Relaxed surfaces of TaRe4C5 (Amm2)

Miller indices refer to the conventional cell with roughly a = 2.8 Å, b = 14.4 Å, c = 5.0 Å. A slab's termination, or an adsorbate's site, needn't be the most stable one. Unless it was free, the lattice is the bulk crystal's, which may come from another functional.

A (031) slab (15 C, 12 Re and 3 Ta atoms), relaxed in r2SCAN with the first 12 atoms held:
30
Lattice="2.8131 0 0 0 10.4344 0 0 0 25.1667" pbc="T T F"
Re 0 8.416 10.766
C 1.407 2.37 10.925
Re 0 0.789 11.434
C 1.407 5.261 11.634
Ta 0 3.606 12.114
C 1.407 8.034 12.375
Re 0 6.432 12.801
C 1.407 0.427 13.052
Re 0 9.268 13.497
C 1.407 3.193 13.786
Re 0 1.597 14.241
C 1.407 5.986 14.401
C 1.407 9.103 7.618
Re 0 7.767 8.082
C 1.407 1.705 8.329
Ta 0 0.091 8.576
C 1.407 4.452 8.989
Re 0 2.879 9.319
C 1.407 7.217 9.603
Re 0 5.632 10.024
C 1.407 10.041 10.288
Re 0 4.377 14.917
C 1.407 8.848 15.162
Ta 0 7.221 15.651
C 1.407 1.182 15.927
Re 0 10.094 16.109
C 1.407 3.945 16.594
Re 0 2.419 16.838
C 1.407 6.577 17.217
Re 0 5.196 17.557

A (011) slab (15 C, 12 Re and 3 Ta atoms), relaxed in r2SCAN with the first 10 atoms held:
30
Lattice="2.8131 0 0 0 7.6533 0 0 0 28.5214" pbc="T T F"
Re 0 2.201 12.188
C 1.407 3.822 12.536
Re 0 7.091 13.146
C 1.407 1.077 13.411
Re 0 4.412 14.097
C 1.407 6.033 14.424
Ta 0 1.639 15.031
C 1.407 3.331 15.355
Re 0 6.536 16.014
C 1.407 0.511 16.333
Re 0 0.591 7.612
C 1.407 2.027 7.89
Re 0 5.496 8.518
C 1.407 7.05 8.689
Re 0 2.771 9.332
C 1.407 4.37 9.637
Ta 0 7.634 10.307
C 1.407 1.687 10.632
Re 0 4.88 11.266
C 1.407 6.501 11.608
Re 0 3.827 16.936
C 1.407 5.451 17.246
Re 0 1.083 17.886
C 1.407 2.73 18.181
Re 0 6.031 18.838
C 1.407 7.639 19.141
Ta 0 3.346 19.839
C 1.407 4.998 19.954
Re 0 0.64 20.615
C 1.407 2.025 20.937

A (102) slab (30 C, 24 Re and 6 Ta atoms), relaxed in r2SCAN with the first 20 atoms held:
60
Lattice="7.5369 0 0 3.7685 7.2309 0 0 0 24.6227" pbc="T T F"
C 3.237 0 11.194
C 7.051 1.492 11.244
C 3.286 2.88 11.248
C 7.054 4.351 11.248
C 3.282 5.739 11.244
Ta 5.428 0 11.538
Re 1.664 1.462 11.542
Re 5.432 5.769 11.542
Re 5.445 2.926 11.557
Re 9.214 4.305 11.557
C 1.137 0 13.066
C 4.951 1.492 13.116
C 8.723 2.88 13.12
C 4.954 4.351 13.12
C 8.719 5.739 13.116
Ta 3.328 0 13.41
Re 7.101 1.462 13.414
Re 3.346 2.926 13.429
Re 7.114 4.305 13.429
Re 3.332 5.769 13.414
C 7.262 0 7.468
C 3.666 1.567 7.556
C 7.455 2.894 7.604
C 3.687 4.337 7.604
C 7.434 5.664 7.556
Ta 2.153 0 7.748
Re 5.884 1.481 7.855
Re 2.161 2.954 7.901
Re 5.929 4.277 7.901
Re 9.652 5.75 7.855
C 5.308 0 9.336
C 1.617 1.445 9.364
C 5.385 2.874 9.407
C 9.154 4.357 9.407
C 5.386 5.786 9.364
Ta 7.528 0 9.637
Re 3.745 1.45 9.645
Re 7.513 5.781 9.645
Re 7.558 2.909 9.686
Re 3.79 4.322 9.686
C 6.573 0 14.984
C 2.864 1.486 14.994
C 6.631 2.885 14.991
C 2.862 4.346 14.991
C 6.633 5.745 14.994
Ta 1.208 0 15.316
Re 5.011 1.461 15.292
Re 8.789 2.923 15.281
Re 5.02 4.307 15.281
Re 8.78 5.77 15.292
C 4.432 0 16.847
C 8.281 1.52 16.876
C 4.574 2.887 16.905
C 8.342 4.344 16.905
C 4.513 5.711 16.876
Re 2.903 1.479 17.034
Re 6.699 2.946 17.032
Re 2.931 4.285 17.032
Re 6.672 5.752 17.034
Ta 6.631 0 17.145

A (010) slab (10 C, 8 Re and 2 Ta atoms), relaxed in r2SCAN with the first 8 atoms held:
20
Lattice="2.8131 0 0 0 5.0151 0 0 0 27.9737" pbc="T T F"
C 1.407 0.78 11.801
Ta 0 2.495 11.801
C 1.407 3.355 13.293
Re 0 5.008 13.263
C 1.407 0.853 14.681
Re 0 2.52 14.727
Re 0 0.013 16.105
C 1.407 3.36 16.151
C 1.407 3.502 7.573
Re 0 4.945 7.632
C 1.407 0.895 8.924
Re 0 2.502 8.855
Re 0 0.009 10.344
C 1.407 3.37 10.313
C 1.407 0.848 17.541
Re 0 2.504 17.562
C 1.407 3.318 19.025
Ta 0 5.001 19.067
Re 0 2.405 20.346
C 1.407 1 20.406

A (151) slab (30 C, 24 Re and 6 Ta atoms), relaxed in r2SCAN with the first 20 atoms held:
60
Lattice="5.7502 0 0 0.5653 9.4819 0 0 0 24.618" pbc="T T F"
Re 2.181 0.324 11.217
Re 5.761 2.227 11.236
Re 3.574 4.072 11.192
Re 1.37 5.989 11.196
Ta 4.928 7.899 11.204
C 3.619 1.927 11.519
C 1.432 3.842 11.535
C 4.99 5.695 11.496
C 2.744 7.648 11.5
C 0.051 0.076 11.555
Re 4.385 0.64 13.107
Re 2.198 2.485 13.063
Re 5.744 4.401 13.067
Ta 3.552 6.312 13.075
Re 1.37 8.219 13.088
C 2.243 0.339 13.39
C 5.806 2.254 13.406
C 3.614 4.108 13.367
C 1.368 6.061 13.371
C 4.99 7.971 13.426
Ta 1.369 1.604 7.47
Re 4.911 3.501 7.598
Re 2.776 5.372 7.629
Re 0.592 7.225 7.579
Re 4.131 9.128 7.559
C 0.608 5.069 7.74
C 4.187 6.972 7.739
C 2.022 8.85 7.737
C 4.904 1.342 7.757
C 2.796 3.239 7.779
Ta 0.005 0.004 9.3
Re 3.55 1.897 9.344
Re 4.957 5.66 9.34
Re 2.753 7.559 9.33
Re 1.375 3.802 9.368
C 1.427 1.655 9.636
C 5.001 3.518 9.637
C 0.609 7.274 9.623
C 4.117 9.216 9.609
C 2.806 5.414 9.663
Re 0.841 0.911 14.947
Re 4.367 2.83 14.957
Ta 2.16 4.731 14.978
Re 5.747 6.635 14.975
Re 3.583 8.532 14.972
C 1.448 8.246 15.242
C 4.456 0.679 15.25
C 2.209 2.536 15.255
C 5.744 4.46 15.262
C 3.608 6.395 15.273
Re 3.014 1.198 16.737
Re 5.767 8.792 16.733
Re 4.291 5.049 16.78
Re 2.169 6.941 16.769
Ta 0.751 3.074 16.872
C 0.972 0.914 17.038
C 4.322 2.949 17.047
C 5.826 6.75 17.059
C 3.686 8.605 17.051
C 2.311 4.915 17.152

A (071) slab (30 C, 24 Re and 6 Ta atoms), relaxed in r2SCAN with the first 24 atoms held:
60
Lattice="2.8131 0 0 0 18.984 0 0 0 26.6345" pbc="T T F"
Re 0 16.102 11.138
C 1.407 8.841 11.27
Re 0 13.244 11.544
C 1.407 5.989 11.597
Re 0 10.401 11.863
C 1.407 3.039 11.995
Re 0 7.506 12.254
C 1.407 0.215 12.446
Ta 0 4.625 12.649
C 1.407 16.357 12.776
Re 0 1.755 13.048
C 1.407 13.478 13.181
C 1.407 10.626 13.507
Re 0 17.881 13.454
Re 0 15.038 13.773
C 1.407 7.677 13.906
Re 0 12.143 14.164
C 1.407 4.852 14.356
Ta 0 9.262 14.559
C 1.407 2.01 14.686
Re 0 6.392 14.958
C 1.407 18.115 15.091
Re 0 3.534 15.364
C 1.407 15.263 15.417
C 1.407 18.605 7.606
C 1.407 15.755 7.95
Re 0 0.947 8.127
C 1.407 12.673 8.347
Re 0 17.161 8.45
C 1.407 9.92 8.738
Ta 0 14.282 8.765
C 1.407 7.113 9.096
Re 0 11.43 9.236
C 1.407 4.254 9.454
Re 0 8.608 9.631
C 1.407 1.393 9.695
Re 0 5.775 9.954
C 1.407 17.388 10.131
Re 0 2.931 10.303
C 1.407 14.552 10.511
Ta 0 0.02 10.735
C 1.407 11.717 10.907
Re 0 0.687 15.706
C 1.407 12.294 15.824
Re 0 16.791 16.088
C 1.407 9.495 16.266
Ta 0 13.903 16.483
C 1.407 6.654 16.698
Re 0 11 16.918
C 1.407 3.78 17.09
Re 0 8.136 17.112
C 1.407 0.899 17.404
Re 0 5.291 17.46
Re 0 2.413 17.839
C 1.407 16.977 17.789
C 1.407 14.176 18.182
Ta 0 18.529 18.383
C 1.407 11.446 18.468
Re 0 15.668 18.66
Re 0 12.796 19.017

A (021) slab (25 C, 20 Re and 5 Ta atoms), relaxed in r2SCAN with the first 18 atoms held:
50
Lattice="2.8131 0 0 0 17.5997 0 0 0 24.9651" pbc="T T F"
C 1.407 11.938 10.776
Ta 0 10.222 10.92
C 1.407 6.919 11.212
Re 0 5.27 11.334
C 1.407 1.873 11.571
Re 0 0.223 11.758
C 1.407 14.511 12.05
Re 0 12.855 12.151
C 1.407 9.486 12.477
Re 0 7.832 12.608
C 1.407 4.567 12.837
Ta 0 2.851 12.98
C 1.407 17.148 13.272
Re 0 15.499 13.394
C 1.407 12.102 13.631
Re 0 10.452 13.818
C 1.407 7.14 14.11
Re 0 5.485 14.212
C 1.407 16.48 7.571
Re 0 15.08 7.786
C 1.407 11.541 8.042
Re 0 10.092 8.164
C 1.407 6.546 8.429
Re 0 5.102 8.611
Ta 0 0.078 8.795
C 1.407 1.716 8.854
C 1.407 14.24 9.165
Re 0 12.63 9.253
C 1.407 9.221 9.533
Re 0 7.613 9.633
C 1.407 4.281 9.988
Re 0 2.64 10.057
C 1.407 16.885 10.392
Re 0 15.205 10.534
C 1.407 2.112 14.523
Re 0 0.475 14.633
C 1.407 14.771 14.945
Ta 0 13.085 15.112
C 1.407 9.724 15.319
Re 0 8.105 15.473
C 1.407 4.738 15.722
Re 0 3.124 15.888
Re 0 15.813 16.114
C 1.407 17.354 16.193
C 1.407 12.153 16.529
Re 0 10.736 16.562
C 1.407 7.35 16.835
Ta 0 5.803 17.04
C 1.407 2.281 17.278
Re 0 0.819 17.353

A (131) slab (25 C, 20 Re and 5 Ta atoms), relaxed in r2SCAN with the first 18 atoms held:
50
Lattice="5.7502 0 0 -0.8108 8.1135 0 0 0 25.4457" pbc="T T F"
C 2.744 7.941 10.911
Re 1.37 6.256 10.998
Re 3.574 4.39 11.436
C 4.99 6.039 11.357
C 1.432 4.245 11.823
Re 0.011 2.605 11.904
C 3.619 2.378 12.249
Re 2.181 0.748 12.325
C 0.051 0.585 12.711
Ta 3.552 7.004 12.752
C 1.368 6.828 13.098
Re -0.006 5.143 13.185
C 3.614 4.926 13.544
Re 2.198 3.277 13.623
C 0.056 3.132 14.01
Re 4.385 1.492 14.091
C 2.243 1.265 14.436
Re -0.006 7.749 14.511
C 3.917 6.271 7.568
Re 2.723 4.764 7.693
C 0.62 4.519 7.953
Re 4.957 2.985 8.09
Ta 1.387 1.151 8.386
C 2.818 2.779 8.383
C 4.921 0.972 8.749
Re 2.766 7.346 8.82
Re 5.007 5.53 9.187
C 0.666 7.146 9.178
C 2.77 5.315 9.667
Re 1.375 3.673 9.757
C 4.995 3.495 10.081
Re 3.556 1.84 10.153
C 1.427 1.664 10.495
Ta -0.808 8.107 10.535
C 3.602 7.574 14.893
Ta 2.159 5.881 14.959
C -0.019 5.701 15.32
Re 4.378 4.049 15.357
C 2.244 3.823 15.718
Re 0.9 2.188 15.771
C 4.44 1.971 16.154
Re 2.947 0.302 16.28
C 0.868 0.205 16.549
Re 4.261 6.654 16.707
C 2.209 6.517 17.038
Ta 0.732 4.689 17.204
C 4.321 4.68 17.378
Re 3.144 2.867 17.494
Re 5.308 1.334 17.828
C 1.184 2.598 17.927
